Relaxed surfaces of WTi3C4 (Pm-3m)

Miller indices refer to the conventional cell with roughly a = 4.3 Å. A slab's termination, or an adsorbate's site, needn't be the most stable one. Unless it was free, the lattice is the bulk crystal's, which may come from another functional.

A (100) slab (8 C, 6 Ti and 2 W atoms), relaxed in r2SCAN with the first 8 atoms held:
16
Lattice="4.3237 0 0 0 4.3237 0 0 0 21.2256" pbc="T T F"
C 2.162 0 6.075
C 0 2.162 6.075
Ti 2.162 2.162 6.206
W 0 0 6.289
C 0 0 8.282
Ti 2.162 0 8.282
Ti 0 2.162 8.282
C 2.162 2.162 8.282
W 0 0 10.407
Ti 2.162 2.162 10.418
C 2.162 0 10.455
C 0 2.162 10.455
Ti 2.162 0 12.518
Ti 0 2.162 12.518
C 0 0 12.59
C 2.162 2.162 12.621

A (100) slab (8 C, 6 Ti and 2 W atoms), relaxed in r2SCAN with the first 8 atoms held:
16
Lattice="4.3237 0 0 0 4.3237 0 0 0 21.2256" pbc="T T F"
C 0 0 6.126
C 2.162 2.162 6.096
Ti 2.162 0 6.204
Ti 0 2.162 6.204
W 0 0 8.282
C 2.162 0 8.282
C 0 2.162 8.282
Ti 2.162 2.162 8.282
Ti 2.162 0 10.401
Ti 0 2.162 10.401
C 0 0 10.481
C 2.162 2.162 10.466
W 0 0 12.443
Ti 2.162 2.162 12.517
C 2.162 0 12.649
C 0 2.162 12.649

A (100) slab with H added as an adsorbate (16 C, 1 H, 12 Ti and 4 W atoms), relaxed in r2SCAN with the first 16 atoms held:
33
Lattice="4.3237 4.3237 0 -4.3237 4.3237 0 0 0 21.2256" pbc="T T F"
C 0 2.162 6.075
C -2.162 4.324 6.075
C 2.162 4.324 6.075
C 0 6.486 6.075
Ti -2.162 2.162 6.206
Ti 2.162 2.162 6.206
W 0 0 6.289
W 0 4.324 6.289
C 0 0 8.282
C -2.162 2.162 8.282
Ti 0 2.162 8.282
C 2.162 2.162 8.282
Ti -2.162 4.324 8.282
C 0 4.324 8.282
Ti 2.162 4.324 8.282
Ti 0 6.486 8.282
W 0 0 10.395
Ti -2.161 2.162 10.385
Ti 2.162 2.162 10.405
W 0.001 4.325 10.395
C 0.004 2.163 10.457
C -2.161 4.327 10.457
C 2.163 4.32 10.457
C -0.004 6.486 10.457
Ti -0.039 2.161 12.496
Ti -2.163 4.285 12.496
Ti 2.161 4.362 12.497
Ti 0.039 6.485 12.497
C 0.001 0.001 12.602
C -2.161 2.163 12.623
C 0 4.324 12.602
C 2.164 2.164 12.675
H 2.133 2.133 13.794

A (100) slab with H added as an adsorbate (16 C, 1 H, 12 Ti and 4 W atoms), relaxed in r2SCAN with the first 16 atoms held:
33
Lattice="4.3237 4.3237 0 -4.3237 4.3237 0 0 0 21.2256" pbc="T T F"
C 0 0 6.126
C -2.162 2.162 6.096
C 2.162 2.162 6.096
C 0 4.324 6.126
Ti 0 2.162 6.204
Ti -2.162 4.324 6.204
Ti 2.162 4.324 6.204
Ti 0 6.486 6.204
W 0 0 8.282
Ti -2.162 2.162 8.282
C 0 2.162 8.282
Ti 2.162 2.162 8.282
C -2.162 4.324 8.282
W 0 4.324 8.282
C 2.162 4.324 8.282
C 0 6.486 8.282
Ti 0 2.162 10.4
Ti -2.162 4.324 10.379
Ti 2.162 4.323 10.386
Ti 0 6.485 10.4
C -2.162 2.178 10.46
C 0.006 4.324 10.475
C 4.318 4.324 10.475
C -2.162 6.469 10.459
W 0.079 4.324 12.43
W 4.244 4.324 12.43
Ti 2.162 2.163 12.495
Ti 2.162 6.484 12.495
C 0 2.162 12.651
C 2.162 4.324 12.672
C 0 6.486 12.651
C -2.162 4.324 12.86
H -2.162 4.323 13.974
